Relaxed point defects in PtCOI2 (C2/c)

Each is one defect in a periodic cell, named by the atoms that it adds and removes. Nearby atoms may have rearranged, and its site needn't be the most stable one. Unless it was free, the lattice is the bulk crystal's, which may come from another functional.

One I vacancy (C12I23O12Pt12, charge -1), relaxed in r2SCAN+rVV10:
59
Lattice="10.647 0 0.1501 -4.9834 0 11.9057 5.3235 -13.2522 0.0751" pbc="T T T"
O 4.473 -8.423 0.941
C 3.333 -8.279 0.947
Pt 6.841 -12.324 1.001
I 4.264 -3.309 0.965
C 8.674 -12.481 1.101
I 14.854 -12.066 1.069
Pt 12.15 -8.021 1.139
Pt 6.889 -3.642 1.061
O 9.81 -12.608 1.196
C 8.726 -3.802 1.176
I 9.565 -7.557 1.278
O 9.867 -3.845 1.282
I 6.922 -10.436 2.821
I 1.926 -6.132 2.79
I 7.019 -1.642 2.765
I 1.228 -1.656 3.32
I 11.835 -10.501 3.462
I 6.445 -6.089 3.457
O 8.998 -12.716 4.935
C -0.439 -3.819 4.944
O 9.073 -3.947 4.977
C 10.135 -12.634 5.062
O 3.636 -8.36 5.062
C 4.77 -8.21 5.139
Pt 1.387 -3.61 5.085
Pt 11.966 -12.466 5.211
I 3.944 -12.136 5.205
Pt 6.601 -8.021 5.225
I 4.005 -3.281 5.237
I 9.245 -7.747 5.295
I 1.708 -5.494 6.927
Pt -1.014 -0.8 6.922
I 6.953 -9.912 7.043
I 7.008 -1.107 6.975
C 0.817 -0.64 7.024
Pt 9.586 -9.674 7.094
Pt 4.344 -5.231 7.119
O 1.958 -0.561 7.111
O 1.915 -9.489 7.17
C 11.422 -9.549 7.214
C 6.167 -5.098 7.293
O 7.308 -4.984 7.393
I 9.64 -11.726 8.723
I -0.859 -2.714 8.71
I 4.331 -7.294 8.865
I 9.406 -7.138 9.435
I 4.053 -2.725 9.372
O 1.213 -9.761 10.233
C 2.351 -9.658 10.441
O 1.224 -0.43 10.809
Pt 4.092 -9.438 10.865
O 6.573 -4.892 10.929
I -3.812 -0.961 11.003
C 2.355 -0.555 10.957
Pt -1.109 -5.201 11.052
C 7.708 -5.002 11.056
Pt 4.185 -0.73 11.095
I 6.693 -9.855 11.192
I 1.511 -5.578 11.203

One C vacancy (C11I24O12Pt12, charge -2), relaxed in r2SCAN+rVV10:
59
Lattice="10.647 0 0.1501 -4.9834 0 11.9057 5.3235 -13.2522 0.0751" pbc="T T T"
I 4.405 -3.571 0.837
C 8.616 -12.553 1.029
Pt 6.78 -12.404 0.965
O 9.756 -12.65 1.109
I 14.79 -12.169 1.092
C 3.211 -8.383 1.064
Pt 12.047 -8.023 1.13
I 9.491 -7.432 1.097
C 8.834 -3.944 1.094
O 9.987 -3.899 1.128
Pt 7.003 -3.804 1.089
O 4.334 -8.59 1.175
I 6.933 -10.485 2.757
I 1.743 -6.136 2.791
I 6.932 -1.638 2.763
I 1.187 -1.655 3.304
I 11.792 -10.551 3.423
I 6.479 -6.096 3.47
O 3.62 -8.333 4.925
O 8.951 -12.743 4.985
O 9.069 -3.943 5.014
C -0.444 -3.806 4.976
C 10.09 -12.65 5.097
C 4.753 -8.224 5.071
Pt 1.384 -3.586 5.093
I 4.003 -3.238 5.133
Pt 11.92 -12.483 5.213
I 3.898 -12.125 5.218
Pt 6.582 -8.07 5.207
I 9.221 -7.826 5.225
I 1.78 -5.449 6.942
I 6.939 -9.99 7.026
O 1.886 -9.242 6.951
Pt 4.433 -5.159 7.016
I 6.971 -1.092 7.009
Pt -1.053 -0.764 6.958
Pt 9.582 -9.729 7.053
C 11.411 -9.473 7.087
C 0.775 -0.588 7.07
C 6.258 -5.073 7.173
O 1.915 -0.501 7.17
O 7.401 -5.019 7.301
I -0.869 -2.722 8.709
I 9.702 -11.654 8.838
I 4.469 -7.136 8.832
I 3.397 -11.06 9.441
I 9.553 -7.522 9.443
I 3.962 -2.805 9.371
O 6.813 -4.913 10.668
O 1.15 -0.489 10.824
O 2.032 -8.392 10.869
C 7.919 -5.155 10.868
Pt 3.884 -9.018 11
Pt -0.943 -5.521 10.999
I -3.902 -1.115 11.045
C 2.279 -0.629 10.975
Pt 4.106 -0.836 11.118
I 6.428 -9.852 11.223
I 1.622 -6.189 11.477

One interstitial O atom (C12I24O13Pt12, charge -2), relaxed in r2SCAN+rVV10:
61
Lattice="10.647 0 0.1501 -4.9834 0 11.9057 5.3235 -13.2522 0.0751" pbc="T T T"
Pt 7.184 -2.98 0.689
I 9.471 -7.738 0.942
O 10.088 -3.263 0.885
I 3.908 -3.186 0.911
Pt 6.734 -12.496 0.981
C 3.288 -8.228 1.016
C 8.569 -12.636 1.123
I 14.735 -12.382 1.079
O 4.427 -8.333 1.094
Pt 12.101 -8.062 1.07
O 9.703 -12.72 1.277
C 9.077 -3.806 1.262
O 8.672 -4.751 1.932
I 1.549 -6.159 2.724
I 6.833 -10.562 2.782
I 7.082 -1.636 2.924
I 1.119 -1.617 3.385
I 11.8 -10.422 3.452
I 6.361 -6.324 3.458
O 8.978 -12.705 4.962
O 8.974 -4.01 4.997
Pt 1.298 -3.682 5
I 3.935 -3.412 5.026
C 10.112 -12.578 5.086
I 3.923 -12.07 5.144
O 3.556 -8.414 5.077
C 10.109 -3.874 5.067
Pt 11.94 -12.385 5.204
C 4.698 -8.358 5.168
Pt 6.532 -8.219 5.252
I 9.169 -7.896 5.316
I 1.686 -5.601 6.792
Pt -1.015 -0.753 6.846
Pt 4.313 -5.262 6.897
C 0.825 -0.627 6.938
C 6.14 -5.067 7.035
I 6.996 -1.02 6.955
O 1.966 -0.564 7.033
I 6.938 -10.101 7.062
Pt 9.561 -9.793 7.191
O 7.274 -4.956 7.177
C 11.38 -9.593 7.377
O 1.863 -9.441 7.369
I -0.863 -2.742 8.562
I 4.464 -7.177 8.705
I 9.605 -11.774 8.972
I 4.13 -2.702 9.071
I 4.093 -11.624 9.306
I 9.534 -7.098 9.435
O 1.18 -9.433 10.811
I -3.801 -0.936 10.816
C 2.318 -9.52 10.933
O 6.603 -5.024 10.931
Pt -1.06 -5.058 10.987
I 1.6 -5.016 10.955
C 7.745 -5.037 11.048
O 1.215 -0.818 11.022
Pt 4.151 -9.671 11.065
Pt 4.131 -1.055 11.103
I 6.772 -9.976 11.173
C 2.215 -1.349 11.38

One interstitial O atom (C12I24O13Pt12, charge -1, atomic moments summing to 0.8 μB), relaxed in r2SCAN+rVV10:
61
Lattice="10.647 0 0.1501 -4.9834 0 11.9057 5.3235 -13.2522 0.0751" pbc="T T T"
Pt 6.796 -2.706 0.454
I 4.067 -3.234 0.928
Pt 6.658 -12.509 0.975
C 3.287 -8.297 0.981
I 9.46 -7.86 1.031
C 8.497 -12.649 1.062
I 14.649 -12.431 1.134
O 4.427 -8.391 1.053
Pt 12.097 -8.134 1.075
O 10.748 -3.443 1.083
O 9.635 -12.752 1.17
C 9.858 -4.055 1.523
O 8.968 -4.67 1.967
I 1.642 -6.227 2.732
I 6.779 -10.61 2.8
I 6.931 -1.612 2.84
I 6.338 -6.262 3.361
I 11.752 -10.473 3.497
I 1.222 -1.529 3.483
O 3.552 -8.416 4.998
O 8.995 -3.926 5.016
C -0.516 -3.801 4.962
O 8.932 -12.68 5.082
C 4.693 -8.331 5.086
Pt 1.32 -3.628 5.061
I 3.957 -3.392 5.099
C 10.073 -12.595 5.162
Pt 11.906 -12.441 5.234
I 3.892 -12.134 5.172
Pt 6.524 -8.15 5.17
I 9.154 -7.811 5.261
I 1.681 -5.591 6.807
Pt 4.313 -5.287 6.926
I 6.971 -1.107 6.94
Pt -1.052 -0.785 6.908
I 6.933 -10.011 7.005
Pt 9.554 -9.68 7.112
C 6.144 -5.121 7.055
C 0.781 -0.623 7.071
O 1.865 -9.341 7.24
O 7.282 -5.024 7.171
O 1.916 -0.549 7.213
C 11.38 -9.472 7.254
I -0.925 -2.772 8.621
I 4.421 -7.219 8.712
I 9.688 -11.617 8.889
I 3.971 -11.583 9.244
I 4.132 -2.864 9.235
I 9.487 -7.128 9.442
O 1.234 -0.452 10.687
O 1.142 -9.4 10.815
I -3.95 -0.961 10.826
C 2.278 -9.505 10.935
O 6.581 -5.143 10.89
I 1.561 -5.012 10.929
Pt -1.085 -5.111 10.998
C 7.719 -5.125 11.037
Pt 4.109 -9.694 11.064
I 6.732 -10.031 11.174
Pt 4.024 -1.188 11.229
C 2.051 -1.14 11.198

One interstitial I atom (C12I25O12Pt12, charge +1), relaxed in r2SCAN+rVV10:
61
Lattice="10.647 0 0.1501 -4.9834 0 11.9057 5.3235 -13.2522 0.0751" pbc="T T T"
I 4.205 -3.293 0.938
Pt 6.747 -12.349 1.013
I 14.762 -12.034 1.006
C 3.299 -8.214 1.019
I 9.477 -7.819 0.972
Pt 6.829 -3.597 1.023
O 9.695 -12.826 1.149
C 8.57 -12.611 1.106
O 4.442 -8.252 1.105
Pt 12.107 -8.096 1.073
C 8.658 -3.798 1.131
O 9.791 -3.928 1.25
I 6.861 -10.357 2.727
I 1.567 -6.131 2.662
I 6.959 -1.65 2.784
I 1.333 -2.055 3.094
I 6.633 -5.972 3.332
I 11.176 -10.527 3.366
I 5.041 -13.17 4.575
O 8.936 -13.143 5.027
O 3.672 -7.755 4.958
C 4.815 -7.838 5.034
O 9.099 -4.012 5.019
C -0.411 -3.942 4.989
C 10.05 -12.876 5.093
Pt 6.651 -7.876 5.14
Pt 1.436 -3.76 5.088
Pt 11.803 -12.295 5.204
I 4.058 -3.431 5.178
I 3.398 -10.971 5.283
I 9.276 -7.645 5.302
Pt -0.762 -1.145 6.78
I 7.226 -0.983 6.836
I 6.94 -9.861 6.893
Pt 9.567 -9.569 7.101
I 1.764 -5.432 7.083
Pt 4.414 -5.195 7.121
C 6.249 -5.027 7.196
C 1.038 -1.063 7.19
O 7.386 -4.899 7.264
C 11.356 -9.281 7.401
O 1.813 -9.077 7.49
O 2.135 -0.9 7.474
I 9.703 -11.617 8.744
I -1.027 -2.748 8.842
I 4.524 -7.111 8.899
I 4.051 -11.651 9.283
I 9.315 -7.135 9.434
I 4.155 -2.814 9.448
O 1.194 -9.36 10.738
O 1.164 -0.585 10.789
C 2.325 -9.489 10.872
C 2.3 -0.647 10.934
Pt 4.156 -9.688 11.025
Pt -1.178 -5.192 11.044
O 6.491 -4.958 11.035
I 6.785 -9.971 11.143
I 1.455 -5.501 11.127
C 7.631 -5.044 11.113
I -3.888 -1.023 11.061
Pt 4.135 -0.772 11.099

One interstitial C atom (C13I24O12Pt12, charge +2), relaxed in r2SCAN+rVV10:
61
Lattice="10.647 0 0.1501 -4.9834 0 11.9057 5.3235 -13.2522 0.0751" pbc="T T T"
C 8.639 -9.148 0.943
C 3.318 -8.282 0.886
I 4.236 -3.291 0.941
Pt 6.927 -12.307 1.01
O 4.449 -8.46 0.954
Pt 6.856 -3.628 1.038
C 8.753 -12.684 1.133
Pt 12.137 -8.022 1.109
I 14.934 -12.045 1.153
C 8.68 -3.833 1.185
O 9.865 -12.923 1.251
O 9.811 -3.971 1.33
I 9.641 -7.455 1.69
I 7.326 -10.021 2.362
I 1.81 -6.092 2.731
I 7.017 -1.683 2.79
I 1.246 -1.737 3.242
I 11.833 -10.526 3.417
I 6.434 -6.136 3.37
O 8.999 -12.645 4.892
O 9.037 -3.947 4.945
C -0.477 -3.819 4.922
C 10.136 -12.601 5.049
O 3.62 -8.355 4.988
I 3.969 -12.238 5.092
C 4.753 -8.214 5.1
Pt 1.356 -3.627 5.068
Pt 11.97 -12.471 5.179
Pt 6.577 -7.98 5.242
I 3.983 -3.336 5.233
I 9.195 -7.583 5.499
I 7.001 -1.092 6.943
Pt -1.006 -0.856 6.87
I 6.951 -9.934 6.978
I 1.668 -5.447 6.963
C 0.837 -0.735 6.964
Pt 9.568 -9.631 7.13
Pt 4.302 -5.178 7.109
O 1.977 -0.662 7.056
O 1.894 -9.357 7.202
C 6.136 -4.998 7.228
C 11.402 -9.461 7.258
O 7.273 -4.891 7.32
I 9.62 -11.727 8.7
I -0.928 -2.7 8.733
I 4.419 -7.126 8.865
I 4.088 -11.551 9.021
I 4.144 -2.669 9.448
I 9.269 -7.204 9.534
O 0.99 -9.701 10.388
C 2.08 -9.88 10.675
O 1.256 -0.415 10.836
O 6.514 -4.901 11.03
C 2.383 -0.532 11.007
Pt 3.903 -9.995 11.139
I 1.469 -5.524 11.124
Pt -1.161 -5.194 11.057
C 7.654 -4.998 11.113
I -3.809 -1.029 11.145
I 6.544 -9.872 11.205
Pt 4.214 -0.712 11.183

One interstitial C atom (C13I24O12Pt12, charge +1, atomic moments summing to 0.6 μB), relaxed in r2SCAN+rVV10:
61
Lattice="10.647 0 0.1501 -4.9834 0 11.9057 5.3235 -13.2522 0.0751" pbc="T T T"
C 8.442 -8.983 0.894
O 4.385 -8.479 0.948
C 3.248 -8.325 0.933
Pt 7.012 -12.314 0.971
Pt 6.872 -3.629 1.044
I 4.25 -3.306 0.984
C 8.834 -12.671 1.086
I 15.016 -12.033 1.111
O 9.949 -12.897 1.21
Pt 12.065 -8.056 1.202
C 8.702 -3.793 1.177
O 9.838 -3.888 1.318
I 9.575 -7.374 1.627
I 7.388 -10.099 2.416
I 1.821 -6.105 2.784
I 7.044 -1.668 2.785
I 1.273 -1.713 3.247
I 6.397 -6.12 3.412
I 11.829 -10.529 3.457
O 8.993 -12.65 4.918
O 9.048 -3.958 4.92
C -0.47 -3.813 4.909
O 3.631 -8.397 4.983
C 10.131 -12.61 5.074
I 3.965 -12.294 5.073
C 4.762 -8.248 5.097
Pt 1.358 -3.605 5.074
Pt 11.966 -12.498 5.197
Pt 6.583 -8.002 5.243
I 3.982 -3.303 5.247
I 9.2 -7.605 5.48
I 7 -1.141 6.942
Pt -1.007 -0.897 6.865
I 6.954 -9.943 7
I 1.669 -5.436 6.966
C 0.829 -0.754 6.974
Pt 9.573 -9.639 7.126
Pt 4.301 -5.176 7.099
O 1.968 -0.663 7.078
C 11.408 -9.465 7.242
O 1.899 -9.356 7.174
C 6.135 -5.01 7.215
O 7.274 -4.907 7.303
I 9.634 -11.736 8.693
I -0.915 -2.754 8.723
I 4.404 -7.135 8.85
I 4.114 -11.593 9.046
I 9.262 -7.144 9.488
I 4.151 -2.692 9.451
O 0.924 -9.6 10.317
C 2.015 -9.773 10.616
O 1.312 -0.454 10.853
C 2.442 -0.55 11.015
Pt 3.798 -9.932 11.091
Pt -1.16 -5.196 11.086
C 7.655 -5.011 11.148
O 6.514 -4.924 11.062
I -3.746 -1.03 11.103
I 1.471 -5.539 11.152
Pt 4.276 -0.717 11.169
I 6.439 -9.902 11.305

O in place of one C atom (C11I24O13Pt12, charge +2), relaxed in r2SCAN+rVV10:
60
Lattice="10.647 0 0.1501 -4.9834 0 11.9057 5.3235 -13.2522 0.0751" pbc="T T T"
O 4.241 -8.415 1.029
C 3.105 -8.292 0.96
I 9.253 -7.891 0.991
Pt 6.856 -3.629 1.019
I 4.222 -3.36 0.977
Pt 6.851 -12.401 1.077
I 14.862 -12.136 1.126
Pt 11.906 -8.116 1.056
C 8.696 -3.805 1.104
C 8.685 -12.611 1.204
O 9.833 -3.912 1.193
O 9.816 -12.761 1.306
I 1.503 -6.225 2.702
I 6.977 -10.522 2.897
I 6.992 -1.768 2.854
I 1.21 -1.747 3.292
I 6.555 -6.157 3.397
I 11.877 -10.543 3.488
O 3.757 -8.332 4.866
C 4.887 -8.246 5.033
C -0.504 -3.816 4.993
O 9.05 -12.765 5.077
O 9.007 -3.934 5.057
Pt 1.336 -3.642 5.091
C 10.19 -12.665 5.15
Pt 12.029 -12.497 5.232
I 4.024 -12.233 5.161
Pt 6.725 -8.072 5.18
I 9.352 -7.793 5.208
I 3.975 -3.408 5.174
O 2.116 -9.225 6.946
I 1.665 -5.51 6.929
C 0.978 -9.345 6.954
I 7.07 -1.151 6.951
Pt -0.951 -0.811 6.968
I 7.145 -9.862 7.095
Pt 9.785 -9.549 7.131
Pt 4.3 -5.244 7.054
C 0.874 -0.571 7.141
C 6.138 -5.079 7.191
O 7.273 -4.973 7.303
O 1.997 -0.4 7.291
I -0.825 -2.738 8.736
I 4.405 -7.164 8.846
I 3.847 -11.374 9.068
I 10.084 -11.225 9.123
I 4.082 -2.652 9.299
I 9.369 -7.156 9.421
O 1.211 -9.315 10.086
O 1.256 -0.434 10.82
O 6.55 -4.903 10.922
Pt 3.916 -9.738 11.042
Pt -1.129 -5.222 11.037
I -3.787 -1 11.048
C 2.387 -0.561 10.955
I 6.532 -9.978 11.138
O 1.951 -9.435 11.12
I 1.498 -5.522 11.122
C 7.682 -5.022 11.053
Pt 4.22 -0.743 11.095

O in place of one C atom (C11I24O13Pt12, charge -1, atomic moments summing to 0.9 μB), loosely relaxed in r2SCAN+rVV10:
60
Lattice="10.647 0 0.1501 -4.9834 0 11.9057 5.3235 -13.2522 0.0751" pbc="T T T"
Pt 6.833 -12.377 0.999
I 9.485 -7.717 1.032
Pt 6.848 -3.661 1.049
I 4.215 -3.337 0.972
C 8.666 -12.549 1.102
I 14.846 -12.084 1.066
C 3.305 -8.257 1.059
Pt 12.121 -8.035 1.127
O 9.802 -12.668 1.206
O 4.442 -8.385 1.152
C 8.683 -3.833 1.156
O 9.822 -3.915 1.261
I 6.94 -10.508 2.843
I 1.656 -6.124 2.778
I 6.996 -1.676 2.775
I 1.225 -1.694 3.326
I 6.505 -6.093 3.426
I 11.817 -10.537 3.455
O 3.701 -8.351 4.914
O 8.972 -12.736 5.026
O 9.047 -3.928 5.018
C -0.464 -3.812 4.985
C 10.112 -12.648 5.121
I 3.939 -12.199 5.134
C 4.833 -8.231 5.058
Pt 1.366 -3.623 5.113
Pt 11.947 -12.488 5.216
Pt 6.661 -8.036 5.198
I 3.994 -3.326 5.228
I 9.285 -7.707 5.276
Pt -1.018 -0.8 6.917
I 7.026 -9.904 7.041
O 2.011 -9.328 7.033
I 1.706 -5.51 6.961
I 7.005 -1.134 6.963
Pt 9.679 -9.609 7.102
Pt 4.341 -5.25 7.095
C 0.807 -0.601 7.06
C 11.518 -9.433 7.167
C 6.169 -5.107 7.237
O 1.941 -0.482 7.19
O 7.309 -5 7.341
I -0.867 -2.734 8.7
I 9.805 -11.589 8.816
I 4.405 -7.246 8.877
I 3.962 -11.445 9.303
I 9.368 -7.152 9.427
I 4.01 -2.734 9.381
O 1.394 -9.301 10.13
O 6.538 -4.9 10.91
O 1.191 -0.488 10.859
Pt 4.149 -9.492 11.021
C 7.671 -5.018 11.045
I -3.854 -1.025 11.018
C 2.327 -0.579 10.979
Pt -1.151 -5.224 11.056
Pt 4.162 -0.752 11.097
I 6.771 -9.892 11.181
O 2.161 -9.156 11.167
I 1.464 -5.595 11.192

O in place of one Pt atom (C12I24O13Pt11, charge +2, atomic moments summing to 1.4 μB), relaxed in r2SCAN+rVV10:
60
Lattice="10.647 0 0.1501 -4.9834 0 11.9057 5.3235 -13.2522 0.0751" pbc="T T T"
O 4.439 -8.174 0.884
C 3.294 -8.134 0.88
I 4.29 -3.365 0.944
Pt 12.101 -8.039 1.038
I 9.46 -7.806 0.999
Pt 6.922 -3.626 1.022
C 8.841 -12.174 1.21
O 5.525 -11.484 1.204
C 8.749 -3.885 1.18
O 9.871 -4.049 1.347
O 9.761 -12.82 1.393
I 14.6 -12.717 1.681
I 6.152 -10.298 2.739
I 7.088 -1.609 2.723
I 1.642 -6.223 2.782
I 1.348 -1.597 3.112
I 11.999 -10.508 3.401
I 6.478 -6.271 3.353
C -0.398 -3.766 4.745
O 9.121 -3.922 4.774
O 9.024 -12.648 4.877
Pt 1.434 -3.516 4.898
C 10.155 -12.554 5.036
O 3.617 -8.315 5.1
C 4.76 -8.3 5.106
Pt 6.619 -8.255 5.079
I 9.258 -8.052 5.103
I 4.05 -3.174 5.11
Pt 11.99 -12.389 5.234
I 3.961 -12.115 5.324
I 6.986 -10.133 6.916
I 1.726 -5.224 6.89
Pt 4.375 -5.062 6.944
C 6.22 -4.99 6.988
O 7.365 -4.954 7.026
I 6.953 -1.013 7.009
Pt -1.051 -0.836 6.976
Pt 9.602 -9.752 7.104
C 0.795 -0.733 7.093
O 1.936 -0.664 7.184
C 11.42 -9.486 7.308
O 1.895 -9.324 7.32
I 4.471 -7.056 8.649
I -1.031 -2.742 8.763
I 9.739 -11.63 8.932
I 9.474 -7.076 9.288
I 3.961 -11.668 9.376
I 4.293 -2.666 9.375
O 1.415 -0.479 10.728
O 1.149 -9.445 10.845
C 2.287 -9.52 10.947
Pt 4.129 -9.66 11.047
Pt -1.067 -5.209 10.982
O 6.593 -5.056 10.966
C 7.734 -5.097 11.05
C 2.522 -0.637 10.972
I 6.772 -9.864 11.066
I 1.571 -5.478 11.083
Pt 4.335 -0.907 11.326
I -3.736 -1.331 11.449

O in place of one Pt atom (C12I24O13Pt11, charge +1, atomic moments summing to 0.7 μB), relaxed in r2SCAN+rVV10:
60
Lattice="10.647 0 0.1501 -4.9834 0 11.9057 5.3235 -13.2522 0.0751" pbc="T T T"
C 3.272 -8.156 0.929
I 4.256 -3.298 0.904
O 4.417 -8.203 0.954
I 9.436 -7.844 1.036
Pt 6.887 -3.577 1.021
C 8.843 -12.083 1.109
Pt 12.08 -8.058 1.065
C 8.714 -3.828 1.184
O 9.711 -12.78 1.348
O 5.807 -11.71 1.271
O 9.837 -3.996 1.34
I 14.704 -12.709 1.646
I 6.26 -10.354 2.744
I 1.611 -6.171 2.741
I 7.012 -1.556 2.72
I 1.372 -1.635 3.2
I 6.458 -6.215 3.321
I 11.883 -10.497 3.487
O 9.118 -3.906 4.827
C -0.398 -3.777 4.81
O 8.999 -12.671 4.924
O 3.601 -8.313 5.009
C 4.745 -8.286 5.031
Pt 1.435 -3.569 4.962
C 10.132 -12.597 5.084
Pt 6.599 -8.192 5.056
I 4.059 -3.27 5.145
I 9.225 -7.901 5.152
Pt 11.965 -12.442 5.257
I 3.94 -12.135 5.284
I 6.975 -10.047 6.917
I 1.735 -5.346 6.894
Pt -1.013 -0.836 6.939
Pt 4.38 -5.159 6.983
I 6.993 -1.076 7.016
C 0.829 -0.686 7.036
Pt 9.597 -9.693 7.07
C 6.22 -5.056 7.066
O 7.364 -5.002 7.128
O 1.969 -0.592 7.117
C 11.42 -9.451 7.237
O 1.901 -9.298 7.225
I 4.452 -7.139 8.709
I -0.891 -2.776 8.696
I 9.743 -11.611 8.858
I 4 -11.587 9.26
I 4.199 -2.642 9.318
I 9.468 -7.129 9.362
O 1.42 -0.421 10.792
O 1.137 -9.515 10.908
O 6.579 -5.032 10.936
C 2.279 -9.564 10.977
Pt -1.086 -5.198 10.998
C 7.719 -5.079 11.04
C 2.531 -0.604 11.007
I 6.764 -9.9 11.106
Pt 4.123 -9.679 11.058
I 1.549 -5.463 11.106
I -3.705 -1.278 11.272
Pt 4.35 -0.895 11.286

O in place of one Pt atom (C12I24O13Pt11, charge -1, atomic moments summing to 0.7 μB), loosely relaxed in r2SCAN+rVV10:
60
Lattice="10.647 0 0.1501 -4.9834 0 11.9057 5.3235 -13.2522 0.0751" pbc="T T T"
I 4.169 -3.276 0.877
C 3.262 -8.126 0.981
O 4.407 -8.141 1.025
Pt 6.786 -3.654 1.011
I 14.947 -12.183 1.128
Pt 12.068 -8.04 1.091
I 9.432 -7.818 1.067
C 8.619 -3.855 1.113
O 7.981 -12.481 1.233
O 9.754 -3.984 1.213
C 9.144 -12.557 1.294
O 10.308 -12.638 1.367
I 1.563 -6.085 2.703
I 6.961 -1.812 2.883
I 6.475 -10.178 2.957
I 1.086 -1.76 3.277
I 6.457 -6.068 3.402
I 11.883 -10.433 3.536
O 9.014 -12.737 4.846
C 10.143 -12.64 5.031
O 3.588 -8.225 5.001
C 4.732 -8.189 5.05
I 3.939 -12.148 5.149
Pt 6.586 -8.118 5.051
O 8.934 -3.978 5.068
C 10.072 -3.856 5.141
Pt 1.257 -3.656 5.062
Pt 11.97 -12.459 5.219
I 9.215 -7.821 5.171
I 3.878 -3.347 5.152
I 1.648 -5.577 6.874
Pt -0.981 -0.766 6.9
I 6.969 -9.947 7.005
Pt 9.596 -9.655 7.048
Pt 4.267 -5.215 7.001
I 7.022 -1.055 7.02
C 0.852 -0.573 6.957
O 1.991 -0.443 7.015
C 11.426 -9.488 7.188
O 1.912 -9.375 7.176
C 6.089 -4.993 7.17
O 7.22 -4.863 7.315
I -0.73 -2.729 8.626
I 4.408 -7.192 8.738
I 9.752 -11.57 8.855
I 4.032 -11.6 9.333
I 3.898 -2.684 9.28
I 9.298 -7.136 9.37
O 1.132 -9.482 10.928
Pt -1.215 -5.164 10.946
O 6.448 -5.026 10.875
I -3.759 -1.373 10.912
O 1.387 -0.329 10.898
C 2.272 -9.56 11.022
C 7.589 -5.028 10.986
C 2.522 -0.485 11.009
Pt 4.112 -9.677 11.115
I 1.412 -5.494 11.054
Pt 4.34 -0.792 11.086
I 6.746 -9.935 11.185

I in place of one O atom (C12I25O11Pt12, charge +1), loosely relaxed in r2SCAN+rVV10:
60
Lattice="10.647 0 0.1501 -4.9834 0 11.9057 5.3235 -13.2522 0.0751" pbc="T T T"
Pt 6.821 -3.646 1.022
I 4.185 -3.381 0.961
Pt 6.819 -12.537 1.068
I 9.629 -7.675 1.094
C 8.658 -3.803 1.137
C 8.655 -12.706 1.168
I 14.824 -12.276 1.194
Pt 12.255 -7.951 1.234
O 9.792 -12.8 1.276
C 3.428 -8.089 1.291
O 9.795 -3.896 1.254
O 4.565 -8.181 1.425
I 6.985 -10.498 2.72
I 1.609 -5.993 2.828
I 6.93 -1.737 2.823
I 1.197 -1.683 3.318
I 11.847 -10.55 3.418
I 6.607 -6.023 3.362
O 3.687 -8.267 4.81
O 9.026 -12.789 4.902
C 4.822 -8.164 4.939
C 10.162 -12.69 5.028
O 8.993 -3.864 5.048
C -0.517 -3.764 5.001
Pt 6.654 -8.007 5.095
Pt 1.32 -3.606 5.101
Pt 11.99 -12.489 5.184
I 3.967 -12.128 5.19
I 9.286 -7.739 5.215
I 3.958 -3.329 5.175
I 6.966 -9.897 6.921
O 1.947 -9.407 6.949
I 1.691 -5.493 6.932
Pt -0.988 -0.754 6.943
Pt 9.612 -9.687 6.971
C 11.456 -9.524 7.019
Pt 4.318 -5.206 7.009
I 7.033 -1.078 6.982
C 0.848 -0.596 7.033
C 6.151 -5.013 7.114
O 1.988 -0.507 7.113
O 7.287 -4.898 7.221
I 9.632 -11.703 8.676
I 4.45 -7.174 8.737
I -0.853 -2.691 8.715
I 9.25 -7.049 9.274
I 4.034 -2.712 9.285
I 4.236 -11.572 9.42
I 0.759 -9.559 10.511
O 1.18 -0.551 10.923
I 1.468 -5.481 11.044
Pt -1.176 -5.213 11.009
O 6.498 -4.911 10.976
I -3.86 -1.133 11.04
C 2.317 -0.661 11.021
C 2.577 -9.542 11.115
C 7.634 -5.022 11.076
Pt 4.152 -0.828 11.131
Pt 4.346 -9.642 11.235
I 7.012 -9.851 11.291

I in place of one C atom (C11I25O12Pt12, charge -1), relaxed in r2SCAN+rVV10:
60
Lattice="10.647 0 0.1501 -4.9834 0 11.9057 5.3235 -13.2522 0.0751" pbc="T T T"
I 9.518 -7.736 1.014
I 4.212 -3.227 1.014
Pt 6.825 -12.392 1.091
Pt 6.847 -3.518 1.112
C 8.657 -12.564 1.196
I 14.824 -12.157 1.192
C 3.31 -8.198 1.248
Pt 12.138 -8.017 1.187
C 8.68 -3.703 1.203
O 9.793 -12.684 1.297
O 9.818 -3.822 1.293
O 4.437 -8.308 1.441
I 1.603 -6.035 2.776
I 6.965 -1.608 2.915
I 6.959 -10.531 2.956
I 1.206 -1.685 3.346
I 6.623 -6.039 3.424
I 11.812 -10.52 3.468
O 3.765 -8.274 4.82
O 8.982 -12.757 4.976
C 4.893 -8.168 5
C -0.475 -3.796 5.027
C 10.113 -12.634 5.122
O 9.033 -3.893 5.084
Pt 1.359 -3.629 5.126
I 3.928 -12.151 5.191
Pt 6.718 -7.988 5.194
I 3.994 -3.341 5.223
Pt 11.944 -12.447 5.257
I 9.349 -7.709 5.375
O 1.992 -9.342 6.839
Pt -1.021 -0.8 6.923
I 7.017 -9.863 7.043
I 1.718 -5.518 6.961
I 6.995 -1.066 7.03
C 0.816 -0.672 6.991
Pt 9.663 -9.667 7.149
Pt 4.349 -5.235 7.085
O 1.959 -0.621 7.065
C 11.519 -9.491 7.189
C 6.177 -5.09 7.247
O 7.314 -4.998 7.38
I 9.576 -11.786 8.686
I -0.87 -2.726 8.711
I 4.411 -7.205 8.862
I 4.156 -11.508 9.304
O 0.963 -9.696 9.409
I 4.055 -2.7 9.381
I 9.477 -7.15 9.57
O 6.537 -4.895 10.948
Pt 4.255 -9.563 11.031
I -3.831 -0.982 11.046
O 1.198 -0.526 10.954
I 1.712 -9.34 11.075
Pt -1.145 -5.135 11.106
C 7.672 -4.985 11.098
C 2.336 -0.617 11.06
I 6.881 -9.899 11.248
I 1.487 -5.427 11.226
Pt 4.174 -0.76 11.156
